Relaxed structures from a DFT study of these cases:
- bis(ethylcyclopentadienyl)ruthenium adsorbed on a full inhibitor layer of trimethoxy(phenyl)silane (bound by SiPh(OMe)3 + H* → SiC8H11O2* + CH4O; 2.1 per nm²) on amorphous SiO2 with 4.1 OH per nm²
- the reaction O-H* + Ru(EtCp)2 → O-Ru(EtCp)* + EtCpH (Ru(EtCp)2 = bis(ethylcyclopentadienyl)ruthenium) at a full inhibitor layer of trimethoxy(phenyl)silane (bound by SiPh(OMe)3 + H* → SiC8H11O2* + CH4O; 2.1 per nm²) on amorphous SiO2 with 4.1 OH per nm²
- the reaction O-[C8H11O2Si]* + Ru(EtCp)2 → O-Ru(EtCp)* + [C8H11O2Si]EtCp (Ru(EtCp)2 = bis(ethylcyclopentadienyl)ruthenium) at a full inhibitor layer of trimethoxy(phenyl)silane (bound by SiPh(OMe)3 + H* → SiC8H11O2* + CH4O; 2.1 per nm²) on amorphous SiO2 with 4.1 OH per nm²
- bis(ethylcyclopentadienyl)ruthenium adsorbed on a full inhibitor layer of trimethoxy(phenyl)silane (bound by SiPh(OMe)3 + H* → SiC8H11O2* + CH4O; 2.1 per nm²), less one molecule per cell, on amorphous SiO2 with 4.1 OH per nm²
- the reaction O-H* + Ru(EtCp)2 → O-Ru(EtCp)* + EtCpH (Ru(EtCp)2 = bis(ethylcyclopentadienyl)ruthenium) at a full inhibitor layer of trimethoxy(phenyl)silane (bound by SiPh(OMe)3 + H* → SiC8H11O2* + CH4O; 2.1 per nm²), less one molecule per cell, on amorphous SiO2 with 4.1 OH per nm²
- the reaction O-[C8H11O2Si]* + Ru(EtCp)2 → O-Ru(EtCp)* + [C8H11O2Si]EtCp (Ru(EtCp)2 = bis(ethylcyclopentadienyl)ruthenium) at a full inhibitor layer of trimethoxy(phenyl)silane (bound by SiPh(OMe)3 + H* → SiC8H11O2* + CH4O; 2.1 per nm²), less one molecule per cell, on amorphous SiO2 with 4.1 OH per nm²

They can include metastable forms and reference structures, such as a clean host or a free molecule. Learned potentials proposed many of the starting structures, and made any amorphous part.

A slab (C23H40O64RuSi31), relaxed in r2SCAN+rVV10 with the first 34 atoms held:
159
Lattice="12.0481 0 0 -0.1842 12.0409 0 0 0 32.5" pbc="T T F"
H 6.495 8.504 6
H 1.397 2.37 6.221
H 5.891 4.253 6.189
H 11.44 11.547 6.236
O 0.269 11.591 6.618
O 0.771 2.226 6.933
O 8.161 3.645 7.092
H 10.633 4.226 7.212
Si 6.606 3.958 7.436
Si 6.571 8.685 7.449
Si 0.771 0.764 7.654
O 7.192 10.182 7.744
H 2.94 4.14 7.884
Si 9.444 3.98 8.027
O 5.941 2.668 8.148
O 7.549 7.546 8.092
O 5.076 8.57 8.086
O 2.237 0.405 8.21
O 6.488 5.182 8.481
O 9.145 0.083 8.704
O 11.695 0.874 8.784
O 9.067 5.368 8.81
O 3.884 10.753 8.875
O 9.703 2.679 8.951
Si 7.654 6.183 8.968
Si 7.948 10.878 9.001
Si 3.326 0.06 9.347
Si 10.2 1.178 9.301
Si 4.285 9.267 9.312
O 8.806 9.659 9.647
O 2.968 8.441 9.835
O 6.863 11.426 10.101
O 5.329 9.28 10.562
O 2.308 11.819 10.685
Si 3.026 4.293 9.327
O 3.054 5.891 9.439
O 4.473 1.159 9.657
Si 5.368 2.507 9.667
O 4.388 3.738 9.994
O 1.811 3.602 10.152
O 7.297 6.45 10.515
Si 2.864 7.012 10.553
O 6.533 2.599 10.802
O 10.34 1.108 10.905
O 1.409 6.762 11.222
Si 9.179 9.468 11.219
O 11.725 3.293 11.534
O 10.655 10.006 11.514
O 4.135 7.026 11.576
Si 1.294 3.317 11.664
O 8.996 7.957 11.73
Si 7.085 11.495 11.708
O 9.021 3.18 11.787
Si 10.444 2.385 11.911
Si 4.974 8.392 11.915
Si 7.591 2.432 12.024
Si 7.663 7.058 11.956
Si 1.987 0.278 12.135
O 7.953 0.855 12.083
O 8.132 10.335 12.105
O 1.933 1.914 12.212
O 0.308 11.789 12.369
O 6.406 7.943 12.519
O 1.707 4.578 12.634
Si 1.167 6.126 12.697
O 5.824 11.328 12.705
Si 11.371 10.611 12.831
O 3.992 9.242 12.871
O 8.003 5.91 13.024
O 11.699 6.145 13.267
O 2.729 11.598 13.257
O 10.727 1.874 13.408
O 7.049 2.786 13.509
O 0.135 9.359 13.452
O 1.924 7.214 13.654
O 10.272 11.298 13.83
Si 3.35 10.264 13.952
H 4.509 6.158 14.23
H 7.788 10.099 14.153
Si 1.114 8.451 14.377
Si 5.93 11.298 14.361
Si 10.257 0.757 14.468
Si 8.439 5.925 14.586
Si 11.286 6.427 14.841
O 9.731 6.886 14.816
O 7.153 10.355 14.831
O 6.202 0.751 14.928
O 8.75 1.142 14.896
Si 7.314 1.922 14.888
O 2.266 9.471 14.876
O 4.532 10.725 14.936
H 5.014 4.644 15.019
O 8.85 4.423 15.06
C 4.393 5.539 15.12
H 3.348 5.238 15.206
H 9.774 4.37 15.377
O 7.202 6.527 15.409
O 0.146 7.667 15.424
H 9.79 9.326 15.643
O 11.462 5.07 15.681
O 11.215 0.855 15.764
O 7.009 2.75 16.232
O 4.735 6.289 16.293
H 7.418 3.615 16.365
H 2.851 2.083 16.559
C 10.012 9.679 16.649
H 3.985 3.418 16.739
Si 6.285 6.506 16.744
O 11.277 10.341 16.652
H 4.708 9.029 16.855
H 9.2 10.33 16.988
Si 11.509 11.916 16.976
O 1.255 0.049 17.122
Ru 0.436 4.271 17.157
H 2.912 11.201 17.157
C 3.319 2.751 17.289
H 10.071 8.815 17.311
H 9.644 1.969 17.49
C 5.538 9.127 17.544
H 1.564 10.091 17.458
O 6.893 5.229 17.58
H 2.86 5.683 17.555
C 1.945 11.095 17.649
C 6.41 8.049 17.739
H 4.972 1.445 17.771
C 2.268 3.558 17.982
C 2.18 4.996 18.042
H 5.078 11.169 18.018
C 5.745 10.334 18.2
C 4.129 1.914 18.281
C 9.842 1.472 18.434
C 10.757 0.413 18.484
C 7.476 8.209 18.634
H 3.508 1.14 18.731
C 1.179 3.032 18.74
H 2.076 11.237 18.726
H 0.937 1.985 18.836
H 6.437 3.675 18.82
C 6.285 4.753 18.773
H 5.207 4.948 18.785
C 1.029 5.345 18.827
H 8.166 7.386 18.797
H 0.685 6.346 19.046
H 4.52 2.532 19.091
C 6.819 10.481 19.072
C 0.408 4.118 19.249
C 7.678 9.412 19.299
H 8.466 2.713 19.514
C 9.169 1.89 19.576
H 6.739 5.23 19.646
H 6.993 11.43 19.568
C 10.781 11.819 19.715
H 11.541 4.026 19.816
H 11.477 10.987 19.783
H 8.517 9.529 19.974
C 9.395 1.252 20.79
C 10.292 0.191 20.859
H 8.87 1.577 21.681
H 10.28 11.729 21.803

A molecule (C15H20O2Si), relaxed in r2SCAN+rVV10:
38
C15H20O2Si
Si 0.545 -0.395 -1.011
C -0.666 2.16 -1.067
C -0.944 3.435 -0.589
C -0.328 3.891 0.57
C 0.572 3.073 1.245
C 0.849 1.8 0.764
C 0.232 1.321 -0.397
H -1.157 1.809 -1.969
H -1.643 4.072 -1.118
H -0.545 4.884 0.945
H 1.057 3.429 2.147
H 1.556 1.169 1.291
C 1.56 0.265 -3.394
O 0.602 -0.476 -2.649
H 1.455 1.339 -3.215
H 2.58 -0.033 -3.134
H 1.392 0.064 -4.452
C 2.579 -2.096 -0.603
O 1.997 -0.824 -0.369
H 2.479 -2.4 -1.65
H 3.639 -2.037 -0.355
H 2.115 -2.86 0.029
C -0.803 -1.631 -0.522
C -1.063 -1.434 0.931
C -0.134 -1.876 2.014
C -0.562 -1.45 3.411
C -2.247 -0.772 1.052
C -2.834 -0.58 -0.251
C -2.025 -1.122 -1.195
H -0.446 -2.618 -0.831
H -0.037 -2.969 1.978
H 0.873 -1.492 1.808
H -0.624 -0.362 3.482
H 0.15 -1.798 4.159
H -1.542 -1.858 3.665
H -2.684 -0.428 1.979
H -3.769 -0.068 -0.436
H -2.176 -1.135 -2.264

A slab (C30H50O64RuSi31), relaxed in r2SCAN+rVV10 with the first 34 atoms held:
176
Lattice="12.0481 0 0 -0.1842 12.0409 0 0 0 30" pbc="T T F"
H 6.495 8.504 6
H 1.397 2.37 6.221
H 5.891 4.253 6.189
H 11.44 11.547 6.236
O 0.269 11.591 6.618
O 0.771 2.226 6.933
O 8.161 3.645 7.092
H 10.633 4.226 7.212
Si 6.606 3.958 7.436
Si 6.571 8.685 7.449
Si 0.771 0.764 7.654
O 7.192 10.182 7.744
H 2.94 4.14 7.884
Si 9.444 3.98 8.027
O 5.941 2.668 8.148
O 7.549 7.546 8.092
O 5.076 8.57 8.086
O 2.237 0.405 8.21
O 6.488 5.182 8.481
O 9.145 0.083 8.704
O 11.695 0.874 8.784
O 9.067 5.368 8.81
O 3.884 10.753 8.875
O 9.703 2.679 8.951
Si 7.654 6.183 8.968
Si 7.948 10.878 9.001
Si 3.326 0.06 9.346
Si 10.2 1.178 9.301
Si 4.285 9.267 9.312
O 8.806 9.659 9.647
O 2.968 8.441 9.835
O 6.863 11.426 10.101
O 5.329 9.28 10.562
O 2.308 11.819 10.685
Si 3.01 4.302 9.331
O 3.01 5.896 9.481
O 4.47 1.165 9.661
Si 5.362 2.517 9.668
O 4.376 3.746 9.99
O 1.794 3.608 10.151
O 7.317 6.453 10.524
Si 2.844 7.03 10.587
O 6.52 2.634 10.812
O 10.352 1.101 10.898
Si 9.193 9.476 11.213
O 1.401 6.804 11.298
O 10.684 10.002 11.444
O 11.717 3.288 11.55
O 4.121 7.047 11.601
Si 1.281 3.326 11.663
O 9.013 7.967 11.739
Si 7.106 11.498 11.707
O 9.04 3.181 11.773
Si 10.448 2.361 11.923
Si 4.979 8.404 11.926
O 7.983 0.865 12.002
Si 7.612 2.431 11.998
Si 7.679 7.072 11.967
Si 1.996 0.307 12.123
O 8.162 10.351 12.107
O 1.959 1.942 12.213
O 0.308 11.841 12.315
O 6.412 7.946 12.521
O 1.673 4.584 12.647
Si 11.453 10.585 12.737
O 5.872 11.375 12.748
Si 1.154 6.133 12.76
O 4.012 9.288 12.87
O 8.01 5.937 13.052
O 0.354 9.36 13.199
O 2.732 11.646 13.26
O 10.746 1.788 13.389
O 11.697 6.153 13.372
O 7.111 2.724 13.514
H 5.574 5.03 13.556
H 3.804 5.095 13.608
O 1.94 7.169 13.753
O 10.388 11.159 13.829
Si 3.37 10.316 13.948
C 4.698 4.931 14.201
Si 1.166 8.509 14.312
Si 10.341 0.628 14.442
H 7.904 10.241 14.379
Si 5.948 11.321 14.407
H 4.677 3.914 14.608
Si 8.564 5.748 14.563
O 8.768 0.873 14.735
O 9.315 4.324 14.692
Si 7.456 1.815 14.847
H 1.833 2.213 14.937
Si 11.278 6.595 14.905
O 9.692 6.885 14.896
O 2.293 9.516 14.87
O 7.099 10.309 14.903
O 4.532 10.779 14.948
O 6.226 0.779 15.001
O 4.718 5.903 15.249
O 0.043 7.95 15.334
H 9.03 3.783 15.45
H 2.177 3.87 15.469
O 7.37 5.909 15.621
O 11.253 0.71 15.751
C 1.823 2.888 15.793
H 11.631 1.575 16.018
O 11.734 5.483 15.964
O 7.661 2.738 16.147
H 4.371 8.4 16.181
O 0.483 2.957 16.288
Si 5.919 5.902 16.34
H 0.745 11.145 16.446
H 6.969 3.348 16.505
H 2.484 2.496 16.57
H 9.43 10.066 16.589
Si 11.909 4.28 17.028
O 5.963 4.453 17.145
C 4.857 8.384 17.149
H 1.499 6.724 17.409
H 9.32 0.609 17.538
C 5.662 7.295 17.501
C 0.878 11 17.505
O 10.488 3.7 17.554
H 3.922 4.36 17.602
H 9.14 5.286 17.684
H 1.632 8.905 17.661
C 9.518 9.893 17.652
H 4.044 10.277 17.741
H 6.803 11.691 17.707
H 10.194 7.761 17.757
H 4.894 2.916 17.984
C 4.885 4.006 17.978
C 4.668 9.44 18.03
C 1.33 9.814 18.155
H 0.384 0.921 18.343
H 7.064 1.302 18.334
C 9.543 4.467 18.29
C 1.653 6.096 18.28
C 9.923 8.671 18.271
C 0.975 4.874 18.373
C 8.937 0.213 18.481
C 7.409 0.279 18.494
C 0.587 11.967 18.515
H 8.724 3.804 18.568
C 9.255 10.859 18.676
C 6.28 7.294 18.758
Ru 11.341 10.248 18.793
H 5.022 4.38 18.993
H 6.921 6.466 19.047
H 9.996 4.887 19.194
H 3.048 7.455 19.191
H 9.342 0.853 19.272
C 2.52 6.513 19.285
C 5.27 9.411 19.283
H 6.829 11.964 19.448
C 1.193 4.076 19.506
H 0.682 3.123 19.604
C 6.083 8.343 19.646
C 1.325 10.049 19.565
C 9.908 8.868 19.686
C 0.862 11.387 19.797
C 9.49 10.213 19.934
H 5.11 10.23 19.975
H 1.616 9.336 20.322
C 2.716 5.711 20.403
H 10.164 8.131 20.433
C 2.054 4.491 20.514
H 6.572 8.335 20.613
H 9.366 10.675 20.904
H 0.157 0.808 21.043
C 0.948 0.054 21.112
H 3.392 6.035 21.186
H 1.882 0.606 21.286
H 2.207 3.866 21.386
H 11.628 10.606 22.136
C 0.498 11.174 22.295
H 1.311 10.458 22.429
H 0.402 11.742 23.222

A slab (C30H50O64RuSi31), relaxed in r2SCAN+rVV10 with the first 34 atoms held:
176
Lattice="12.0481 0 0 -0.1842 12.0409 0 0 0 30" pbc="T T F"
H 6.495 8.504 6
H 1.397 2.37 6.221
H 5.891 4.253 6.189
H 11.44 11.547 6.236
O 0.269 11.591 6.618
O 0.771 2.226 6.933
O 8.161 3.645 7.092
H 10.633 4.226 7.212
Si 6.606 3.958 7.436
Si 6.571 8.685 7.449
Si 0.771 0.764 7.654
O 7.192 10.182 7.744
H 2.94 4.14 7.884
Si 9.444 3.98 8.027
O 5.941 2.668 8.148
O 7.549 7.546 8.092
O 5.076 8.57 8.086
O 2.237 0.405 8.21
O 6.488 5.182 8.481
O 9.145 0.083 8.704
O 11.695 0.874 8.784
O 9.067 5.368 8.81
O 3.884 10.753 8.875
O 9.703 2.679 8.951
Si 7.654 6.183 8.968
Si 7.948 10.878 9.001
Si 3.326 0.06 9.346
Si 10.2 1.178 9.301
Si 4.285 9.267 9.312
O 8.806 9.659 9.647
O 2.968 8.441 9.835
O 6.863 11.426 10.101
O 5.329 9.28 10.562
O 2.308 11.819 10.685
Si 3.013 4.302 9.33
O 3.025 5.897 9.469
O 4.47 1.164 9.659
Si 5.364 2.514 9.67
O 4.376 3.743 9.991
O 1.794 3.621 10.156
O 7.321 6.45 10.526
Si 2.854 7.027 10.579
O 6.512 2.623 10.824
O 10.341 1.097 10.898
Si 9.193 9.473 11.212
O 1.407 6.802 11.278
O 10.683 10.005 11.441
O 11.704 3.287 11.53
O 4.128 7.041 11.595
Si 1.266 3.331 11.661
O 9.015 7.965 11.741
Si 7.103 11.49 11.708
O 9.024 3.178 11.768
Si 10.434 2.365 11.914
Si 4.98 8.402 11.924
O 7.968 0.858 12.032
Si 7.6 2.427 12.018
Si 7.682 7.068 11.971
Si 1.993 0.309 12.122
O 8.165 10.349 12.103
O 1.947 1.946 12.211
O 0.304 11.842 12.319
O 6.411 7.941 12.521
O 1.637 4.59 12.654
Si 1.136 6.148 12.739
Si 11.437 10.595 12.739
O 5.863 11.339 12.735
O 3.995 9.276 12.862
O 8.018 5.934 13.058
O 0.323 9.366 13.22
O 11.664 6.215 13.311
O 2.732 11.648 13.257
O 10.737 1.804 13.382
O 7.112 2.735 13.533
H 3.81 4.962 13.548
H 5.58 5.036 13.461
O 1.924 7.174 13.742
O 10.363 11.177 13.818
Si 3.369 10.313 13.94
C 4.727 4.874 14.123
Si 1.154 8.511 14.313
Si 10.34 0.647 14.44
H 7.937 10.268 14.409
Si 5.954 11.304 14.395
H 4.794 3.862 14.538
Si 8.542 5.744 14.58
O 9.243 4.292 14.675
O 8.785 0.908 14.792
Si 7.449 1.832 14.877
H 2.163 2.252 14.914
Si 11.276 6.591 14.868
O 9.69 6.858 14.938
O 2.281 9.523 14.863
O 7.108 10.297 14.898
O 4.537 10.761 14.937
O 6.234 0.764 14.961
O 4.693 5.854 15.162
O 0.041 7.935 15.344
H 2.398 3.903 15.522
H 9.417 3.96 15.574
O 7.336 5.97 15.615
O 11.299 0.732 15.72
C 2.044 2.901 15.781
O 11.806 5.415 15.823
H 11.801 1.562 15.864
O 0.656 2.924 16.134
H 4.05 8.232 16.077
O 7.554 2.679 16.227
Si 5.862 5.925 16.286
H 6.905 3.357 16.524
H 0.492 10.821 16.492
H 2.631 2.509 16.614
Si 11.969 4.2 16.863
C 4.561 8.316 17.027
O 5.935 4.511 17.142
H 9.194 9.259 17.144
O 10.459 3.689 17.192
H 1.468 6.637 17.384
C 5.489 7.337 17.396
H 8.871 11.915 17.359
H 3.562 10.137 17.563
C 0.629 10.824 17.56
H 3.921 4.393 17.697
H 9.203 6.919 17.816
C 4.283 9.388 17.866
H 0.695 0.959 18.039
C 4.91 4.078 18.038
H 10.622 1.811 18.105
H 9.023 2.575 18.114
H 4.946 2.989 18.089
H 10.895 7.312 18.131
H 0.859 8.662 18.079
C 9.203 9.82 18.067
C 10.09 2.758 18.22
C 1.614 5.987 18.242
C 9.028 11.231 18.18
C 0.965 4.746 18.285
C 0.812 9.689 18.404
C 0.622 11.985 18.388
C 9.973 6.944 18.59
C 6.129 7.454 18.636
H 10.144 5.919 18.925
H 6.853 6.705 18.942
H 5.085 4.495 19.031
Ru 11.006 10.681 18.953
C 4.932 9.492 19.091
H 10.299 3.188 19.204
H 2.955 7.354 19.212
C 2.453 6.395 19.271
H 0.737 2.933 19.443
C 1.202 3.912 19.387
C 9.391 9.278 19.381
C 5.857 8.525 19.477
C 9.102 11.575 19.563
H 4.723 10.333 19.743
C 0.797 11.564 19.743
C 9.566 7.838 19.753
C 0.918 10.135 19.761
H 9.18 0.524 19.982
H 8.626 7.466 20.181
C 9.322 10.372 20.302
C 2.034 4.321 20.422
C 2.654 5.565 20.367
H 6.374 8.618 20.425
H 1.019 0.171 20.606
H 10.306 7.769 20.557
H 0.778 8.268 20.746
C 1.195 9.26 20.943
H 2.281 9.115 21.024
H 3.305 5.884 21.173
H 2.201 3.666 21.27
H 9.409 10.294 21.376
H 11.631 9.953 22.203
C 0.661 9.798 22.264
H 1.12 10.754 22.52
H 0.867 9.104 23.08

A slab (C30H50O64RuSi31), relaxed in r2SCAN+rVV10 with the first 34 atoms held:
176
Lattice="12.0481 0 0 -0.1842 12.0409 0 0 0 30" pbc="T T F"
H 6.495 8.504 6
H 1.397 2.37 6.221
H 5.891 4.253 6.189
H 11.44 11.547 6.236
O 0.269 11.591 6.618
O 0.771 2.226 6.933
O 8.161 3.645 7.092
H 10.633 4.226 7.212
Si 6.606 3.958 7.436
Si 6.571 8.685 7.449
Si 0.771 0.764 7.654
O 7.192 10.182 7.744
H 2.94 4.14 7.884
Si 9.444 3.98 8.027
O 5.941 2.668 8.148
O 7.549 7.546 8.092
O 5.076 8.57 8.086
O 2.237 0.405 8.21
O 6.488 5.182 8.481
O 9.145 0.083 8.704
O 11.695 0.874 8.784
O 9.067 5.368 8.81
O 3.884 10.753 8.875
O 9.703 2.679 8.951
Si 7.654 6.183 8.968
Si 7.948 10.878 9.001
Si 3.326 0.06 9.346
Si 10.2 1.178 9.301
Si 4.285 9.267 9.312
O 8.806 9.659 9.647
O 2.968 8.441 9.835
O 6.863 11.426 10.101
O 5.329 9.28 10.562
O 2.308 11.819 10.685
Si 3.014 4.302 9.329
O 3.03 5.897 9.465
O 4.47 1.163 9.659
Si 5.364 2.514 9.67
O 4.375 3.741 9.992
O 1.792 3.623 10.152
O 7.321 6.449 10.526
Si 2.855 7.026 10.575
O 6.511 2.624 10.824
O 10.338 1.096 10.899
Si 9.189 9.473 11.214
O 1.405 6.799 11.267
O 10.678 10.006 11.449
O 11.701 3.285 11.523
O 4.127 7.04 11.595
Si 1.263 3.33 11.655
O 9.012 7.965 11.743
Si 7.1 11.493 11.708
O 9.021 3.179 11.769
Si 10.431 2.366 11.912
Si 4.979 8.401 11.924
O 7.966 0.86 12.032
Si 7.598 2.429 12.019
Si 7.68 7.065 11.972
Si 1.989 0.308 12.121
O 8.161 10.349 12.105
O 1.946 1.946 12.207
O 0.299 11.847 12.313
O 6.409 7.938 12.522
O 1.629 4.589 12.649
Si 1.129 6.147 12.728
Si 11.434 10.6 12.743
O 5.86 11.346 12.736
O 3.997 9.278 12.861
O 8.013 5.929 13.057
O 0.326 9.376 13.223
O 11.654 6.222 13.289
O 2.722 11.642 13.259
O 10.736 1.809 13.382
H 5.503 5.093 13.448
O 7.107 2.738 13.534
H 3.747 4.932 13.642
O 1.917 7.17 13.733
O 10.368 11.185 13.828
Si 3.365 10.31 13.94
C 4.7 4.891 14.16
Si 1.153 8.507 14.309
Si 10.337 0.658 14.445
H 7.935 10.282 14.42
Si 5.948 11.31 14.395
H 4.842 3.883 14.567
Si 8.539 5.727 14.577
O 9.247 4.278 14.665
O 8.778 0.909 14.788
H 2.169 2.479 14.776
Si 7.445 1.836 14.878
Si 11.274 6.583 14.851
O 9.688 6.841 14.936
O 2.287 9.508 14.864
O 7.102 10.303 14.9
O 4.531 10.767 14.936
O 6.228 0.77 14.964
O 4.683 5.87 15.201
O 0.034 7.927 15.333
H 9.432 3.949 15.562
O 7.334 5.941 15.615
O 11.282 0.759 15.733
C 2.087 2.908 15.774
H 2.499 3.92 15.757
O 11.824 5.396 15.783
H 11.812 1.573 15.863
H 4.122 8.286 16.109
O 7.557 2.682 16.23
O 0.704 2.918 16.152
Si 5.87 5.924 16.309
H 0.496 10.912 16.418
H 2.651 2.297 16.482
H 6.904 3.351 16.538
Si -0.044 4.205 16.847
C 4.648 8.357 17.053
O 10.499 3.684 17.185
O 5.93 4.508 17.164
H 9.18 9.338 17.16
H 1.434 6.692 17.353
C 5.544 7.347 17.419
C 0.676 10.859 17.479
H 8.931 11.991 17.476
H 3.728 10.22 17.583
H 3.919 4.452 17.744
H 9.151 6.996 17.745
H 0.881 8.67 17.871
C 4.425 9.447 17.885
H 10.87 7.314 17.984
H 0.784 0.971 18.079
H 10.685 1.825 18.129
H 9.076 2.569 18.125
H 4.893 3 18.084
C 4.899 4.09 18.063
C 9.244 9.867 18.1
C 10.141 2.767 18.228
C 1.591 6.058 18.219
C 0.985 4.795 18.262
C 0.872 9.677 18.255
C 9.11 11.277 18.267
C 0.711 11.976 18.368
C 9.961 6.96 18.477
C 6.202 7.449 18.651
H 10.109 5.917 18.762
Ru 11.105 10.667 18.924
H 6.898 6.673 18.957
H 5.103 4.473 19.064
C 5.097 9.539 19.098
H 10.343 3.216 19.205
H 2.872 7.478 19.196
C 2.402 6.503 19.257
H 0.81 2.982 19.427
C 1.241 3.977 19.372
C 9.491 9.276 19.382
C 5.985 8.539 19.484
C 1.026 10.064 19.622
C 9.65 7.82 19.694
H 4.937 10.397 19.741
C 0.918 11.494 19.703
C 9.261 11.573 19.659
H 9.386 0.51 20.114
H 3.085 1.319 20.216
H 8.725 7.459 20.164
C 9.497 10.34 20.345
C 2.045 4.42 20.415
C 2.621 5.686 20.359
H 10.436 7.701 20.447
H 6.517 8.62 20.425
H 1.186 9.399 20.459
C 1.309 0.286 20.926
H 0.661 1.167 20.884
C 2.77 0.721 21.074
H 3.241 11.89 21.128
H 3.254 6.03 21.169
H 2.226 3.775 21.267
H 9.655 10.222 21.407
H 0.816 11.759 21.808
H 2.921 1.314 21.978

A slab (C16H32O64Si31), relaxed in r2SCAN+rVV10 with the first 34 atoms held:
143
Lattice="12.0481 0 0 -0.1842 12.0409 0 0 0 30" pbc="T T F"
H 6.495 8.504 6
H 1.397 2.37 6.221
H 5.891 4.253 6.189
H 11.44 11.547 6.236
O 0.269 11.591 6.618
O 0.771 2.226 6.933
O 8.161 3.645 7.092
H 10.633 4.226 7.212
Si 6.606 3.958 7.436
Si 6.571 8.685 7.449
Si 0.771 0.764 7.654
O 7.192 10.182 7.744
H 2.94 4.14 7.884
Si 9.444 3.98 8.027
O 5.941 2.668 8.148
O 7.549 7.546 8.092
O 5.076 8.57 8.086
O 2.237 0.405 8.21
O 6.488 5.182 8.481
O 9.145 0.083 8.704
O 11.695 0.874 8.784
O 9.067 5.368 8.81
O 3.884 10.753 8.875
O 9.703 2.679 8.951
Si 7.654 6.183 8.968
Si 7.948 10.878 9.001
Si 3.326 0.06 9.346
Si 10.2 1.178 9.301
Si 4.285 9.267 9.312
O 8.806 9.659 9.647
O 2.968 8.441 9.835
O 6.863 11.426 10.101
O 5.329 9.28 10.562
O 2.308 11.819 10.685
Si 2.999 4.288 9.332
O 2.976 5.881 9.493
O 4.47 1.165 9.662
Si 5.361 2.517 9.667
O 4.375 3.747 9.992
O 1.789 3.56 10.131
O 7.318 6.454 10.522
Si 2.838 7.031 10.588
O 6.528 2.628 10.804
O 10.354 1.097 10.901
Si 9.201 9.479 11.21
O 1.4 6.83 11.315
O 10.685 10.026 11.448
O 11.728 3.271 11.577
O 4.133 7.037 11.581
Si 1.294 3.311 11.658
O 9.025 7.969 11.729
Si 7.104 11.488 11.707
O 9.046 3.168 11.794
Si 10.456 2.346 11.94
Si 4.982 8.396 11.922
O 7.974 0.856 12.025
Si 7.612 2.426 11.997
Si 7.686 7.08 11.959
Si 2.019 0.297 12.136
O 8.167 10.347 12.106
O 1.973 1.931 12.219
O 0.339 11.814 12.369
O 6.422 7.957 12.512
O 1.721 4.588 12.591
O 5.871 11.347 12.745
Si 1.193 6.123 12.769
Si 11.441 10.581 12.761
H 4.724 4.999 12.928
O 4.002 9.269 12.863
O 8.024 5.947 13.044
O 0.284 9.318 13.239
O 2.787 11.65 13.256
O 10.74 1.77 13.41
O 11.754 6.094 13.422
O 7.087 2.73 13.503
O 1.967 7.179 13.753
O 10.365 11.172 13.839
Si 3.388 10.302 13.948
C 4.552 4.805 13.988
H 3.513 4.512 14.133
H 5.204 3.988 14.302
Si 1.171 8.5 14.319
H 7.937 10.247 14.341
Si 5.96 11.295 14.401
Si 10.312 0.628 14.473
Si 8.567 5.819 14.565
O 4.8 6.002 14.726
O 8.757 0.952 14.8
Si 7.401 1.832 14.846
O 9.231 4.365 14.791
Si 11.312 6.57 14.934
O 9.741 6.912 14.859
O 2.268 9.548 14.853
O 7.155 10.335 14.896
O 6.204 0.761 14.984
H 2.871 2.383 14.962
O 4.562 10.722 14.954
H 1.398 1.459 15.345
O 0.106 7.902 15.385
O 1.267 3.518 15.543
H 8.792 3.824 15.471
C 2.019 2.307 15.637
O 7.379 6.117 15.605
O 11.209 0.662 15.803
O 11.652 5.463 16.047
Si 5.809 6.083 15.988
O 7.496 2.793 16.143
H 11.204 1.503 16.307
H 6.787 3.439 16.385
H 3.24 7.337 16.547
H 2.39 2.143 16.654
Si 0.296 4.151 16.675
H 3.66 4.338 16.683
O 5.72 4.654 16.834
C 5.338 7.567 16.96
O 11.214 3.016 17.053
C 3.99 7.929 17.062
C 4.473 4.245 17.408
H 7.348 8.126 17.498
C 6.295 8.367 17.595
H 4.566 3.201 17.708
H 9.651 4.189 17.778
H 1.138 6.747 17.85
C 3.604 9.05 17.785
H 2.558 9.331 17.83
H 9.499 2.439 18.011
C 10.195 3.274 18.028
C 1.156 4.63 18.241
H 4.241 4.854 18.284
C 5.912 9.489 18.317
C 4.567 9.828 18.415
C 1.444 5.967 18.54
H 6.665 10.109 18.789
H 1.322 2.603 18.966
H 10.637 3.375 19.021
H 4.272 10.713 18.968
C 1.55 3.647 19.161
C 2.112 6.311 19.709
H 2.339 7.35 19.915
C 2.216 3.987 20.331
C 2.5 5.321 20.604
H 2.513 3.215 21.031
H 3.022 5.589 21.516
